Relaxed structures from a DFT study of these cases:
- Br in place of one Si atom in the top plane of the Si-terminated CoSi2(111) surface
- Br in place of one Si atom 1.5 Å below the Si-terminated CoSi2(111) surface
- Br in place of one Si atom 4.5 Å below the Si-terminated CoSi2(111) surface
- Br in place of one Si atom 6.1 Å below the Si-terminated CoSi2(111) surface

They can include metastable forms, forms that only their symmetry keeps from distorting, and reference structures, such as a clean host or a free molecule. Many lattices were held, and may come from another functional. Learned potentials proposed many of the starting structures, and made any amorphous part.

A slab (1 Br, 16 Co and 31 Si atoms), relaxed in rev-vdW-DF2 with the first 12 atoms held:
48
Lattice="7.5604 0 0 -3.7802 6.5475 0 0 0 24.3" pbc="T T F"
Si 0 2.183 5.5
Si 3.78 2.183 5.5
Si -1.89 5.456 5.5
Si 1.89 5.456 5.5
Co 1.89 1.091 6.272
Co 5.67 1.091 6.272
Co 0 4.365 6.272
Co 3.78 4.365 6.272
Si 0 0 7.043
Si 3.78 0 7.043
Si -1.89 3.274 7.043
Si 1.89 3.274 7.043
Si 1.888 1.093 8.563
Si 5.673 1.093 8.563
Si 0 4.362 8.563
Si 3.78 4.365 8.568
Co 3.78 0 9.346
Co 0 0.007 9.369
Co -1.884 3.27 9.369
Co 1.884 3.27 9.369
Si 3.78 2.176 10.113
Si -1.884 5.46 10.113
Si 1.884 5.46 10.113
Si 0 2.182 10.176
Si -0.001 0.019 11.679
Si 3.78 0 11.657
Si -1.875 3.265 11.679
Si 1.873 3.265 11.679
Co 3.78 2.184 12.417
Co -1.892 5.456 12.416
Co 1.891 5.456 12.416
Co -0.001 2.183 12.524
Si 3.78 4.365 13.201
Si 1.899 1.086 13.252
Si 5.66 1.086 13.252
Si -0.001 4.377 13.252
Si 3.779 2.207 14.693
Si -1.912 5.445 14.692
Si 1.91 5.445 14.692
Si -0.001 2.183 14.834
Co 3.779 4.365 15.533
Co 1.931 1.067 15.585
Co 5.627 1.067 15.585
Co -0.001 4.414 15.585
Si 1.906 3.284 16.177
Si 5.653 3.284 16.177
Si 3.779 6.529 16.177
Br 3.779 0 17.02

A slab (1 Br, 16 Co and 31 Si atoms), relaxed in rev-vdW-DF2 with the first 12 atoms held:
48
Lattice="7.5604 0 0 -3.7802 6.5475 0 0 0 24.3" pbc="T T F"
Si 0 2.183 5.5
Si 3.78 2.183 5.5
Si -1.89 5.456 5.5
Si 1.89 5.456 5.5
Co 1.89 1.091 6.272
Co 5.67 1.091 6.272
Co 0 4.365 6.272
Co 3.78 4.365 6.272
Si 0 0 7.043
Si 3.78 0 7.043
Si -1.89 3.274 7.043
Si 1.89 3.274 7.043
Si 1.89 1.086 8.558
Si 5.67 1.091 8.567
Si -0.005 4.368 8.559
Si 3.785 4.368 8.559
Co 1.89 3.274 9.348
Co -1.89 3.284 9.372
Co -3.771 6.542 9.372
Co -0.009 6.542 9.372
Si -0.004 2.18 10.132
Si 3.785 2.18 10.132
Si 1.89 5.461 10.132
Si -1.89 5.456 10.185
Si 1.89 3.273 11.64
Si -1.89 3.279 11.679
Si -3.775 6.544 11.679
Si -0.005 6.544 11.679
Co -0.005 2.179 12.444
Co 3.786 2.179 12.444
Co 1.89 5.462 12.444
Co -1.89 5.456 12.489
Si 5.67 1.091 13.218
Si 1.89 1.198 13.198
Si 0.093 4.311 13.198
Si 3.687 4.311 13.197
Si -0.003 2.18 14.775
Si 3.784 2.18 14.775
Br -1.89 5.455 14.848
Si 1.89 5.46 14.775
Co 5.671 1.091 15.524
Co 1.89 1.127 15.632
Co 0.032 4.346 15.631
Co 3.748 4.346 15.631
Si 1.89 3.273 16.233
Si 3.899 0.068 16.406
Si 7.442 0.068 16.406
Si 5.67 3.136 16.406

A slab (1 Br, 16 Co and 31 Si atoms), relaxed in rev-vdW-DF2 with the first 12 atoms held:
48
Lattice="7.5604 0 0 -3.7802 6.5475 0 0 0 24.3" pbc="T T F"
Si 0 2.183 5.5
Si 3.78 2.183 5.5
Si -1.89 5.456 5.5
Si 1.89 5.456 5.5
Co 1.89 1.091 6.272
Co 5.67 1.091 6.272
Co 0 4.365 6.272
Co 3.78 4.365 6.272
Si 0 0 7.043
Si 3.78 0 7.043
Si -1.89 3.274 7.043
Si 1.89 3.274 7.043
Si 1.896 1.083 8.554
Si 5.668 1.092 8.565
Si -0.006 4.375 8.555
Si 3.784 4.368 8.55
Co 1.895 3.274 9.346
Co -1.898 3.301 9.379
Co -3.758 6.53 9.379
Co -0.014 6.544 9.394
Si -0.004 2.182 10.05
Si 3.785 2.186 10.12
Si 1.894 5.458 10.102
Si -1.882 5.458 10.23
Si 3.777 0.001 11.701
Si -1.907 3.307 11.685
Si 1.908 3.275 11.656
Si -3.749 6.514 11.688
Co 0.009 2.183 12.32
Co 3.773 2.217 12.446
Co 1.921 5.43 12.41
Co -1.881 5.457 12.619
Si 5.674 1.088 13.077
Si 0.023 4.338 13.135
Si 1.878 1.112 13.176
Si 3.789 4.383 13.338
Si -0.071 2.137 14.596
Si 3.674 2.198 14.746
Si 1.828 5.404 14.711
Co 5.578 1.068 15.34
Co -0.139 4.339 15.392
Co 1.788 1.029 15.453
Co 3.637 4.338 15.694
Si -0.069 6.524 16.002
Si 7.41 0.071 16.074
Si 1.669 3.198 16.099
Si 5.653 3.16 16.098
Br 4.435 3.827 18.049

A slab (1 Br, 16 Co and 31 Si atoms), relaxed in rev-vdW-DF2 with the first 12 atoms held:
48
Lattice="7.5604 0 0 -3.7802 6.5475 0 0 0 24.3" pbc="T T F"
Si 0 2.183 5.5
Si 3.78 2.183 5.5
Si -1.89 5.456 5.5
Si 1.89 5.456 5.5
Co 1.89 1.091 6.272
Co 5.67 1.091 6.272
Co 0 4.365 6.272
Co 3.78 4.365 6.272
Si 0 0 7.043
Si 3.78 0 7.043
Si -1.89 3.274 7.043
Si 1.89 3.274 7.043
Si 0 4.365 8.549
Si 1.891 1.092 8.557
Si 5.669 1.092 8.558
Si 3.78 4.364 8.557
Co 0 0 9.331
Co 3.78 0.028 9.384
Co 1.914 3.26 9.384
Co 5.646 3.26 9.384
Si 0 2.302 10.131
Si -1.787 5.396 10.131
Si 1.786 5.397 10.131
Si 3.78 2.182 10.215
Br 0 0 11.686
Si -1.89 3.274 11.737
Si 1.889 3.274 11.736
Si -0.001 6.547 11.737
Co 3.78 2.183 12.538
Co -0.001 2.237 12.585
Co -1.844 5.429 12.585
Co 1.842 5.429 12.585
Si -0.001 4.365 13.377
Si 1.955 1.129 13.479
Si 5.604 1.129 13.479
Si 3.779 4.289 13.479
Si -0.001 2.169 14.907
Si 3.779 2.183 14.946
Si -1.903 5.463 14.908
Si 1.901 5.463 14.907
Co -0.001 4.365 15.681
Co 1.891 1.093 15.754
Co 5.667 1.093 15.754
Co 3.779 4.363 15.754
Si -1.877 3.282 16.416
Si 1.874 3.283 16.416
Si -0.001 6.531 16.416
Si 7.559 0 16.454

A slab (1 Br, 16 Co and 31 Si atoms), relaxed in rev-vdW-DF2 with the first 12 atoms held:
48
Lattice="7.5604 0 0 -3.7802 6.5475 0 0 0 24.3" pbc="T T F"
Si 0 2.183 5.5
Si 3.78 2.183 5.5
Si -1.89 5.456 5.5
Si 1.89 5.456 5.5
Co 1.89 1.091 6.272
Co 5.67 1.091 6.272
Co 0 4.365 6.272
Co 3.78 4.365 6.272
Si 0 0 7.043
Si 3.78 0 7.043
Si -1.89 3.274 7.043
Si 1.89 3.274 7.043
Si 5.67 1.17 8.52
Si -0.068 4.326 8.52
Si 3.848 4.326 8.52
Si 1.89 1.091 8.576
Co 0.054 0.031 9.385
Co 3.726 0.031 9.385
Co 1.89 3.211 9.385
Co -1.89 3.274 9.464
Si 0.005 2.179 10.242
Si 3.775 2.179 10.241
Si -1.89 5.462 10.241
Br 1.89 5.456 10.282
Si 0.101 0.058 11.846
Si 3.678 0.058 11.846
Si 1.89 3.156 11.846
Si -1.89 3.273 11.776
Co -0.025 2.196 12.594
Co 3.805 2.196 12.594
Co -1.891 5.427 12.594
Co 1.89 5.456 12.644
Si 1.89 1.091 13.422
Si 5.67 1.091 13.42
Si -0.001 4.364 13.42
Si 3.78 4.364 13.42
Si -0.007 2.186 14.926
Si 3.786 2.186 14.926
Si -1.891 5.449 14.926
Si 1.889 5.456 14.925
Co 1.89 1.091 15.702
Co 5.67 1.089 15.722
Co 0.001 4.366 15.723
Co 3.778 4.366 15.723
Si 0.003 0.002 16.411
Si 3.776 0.002 16.411
Si -1.89 3.273 16.416
Si 1.89 3.269 16.412
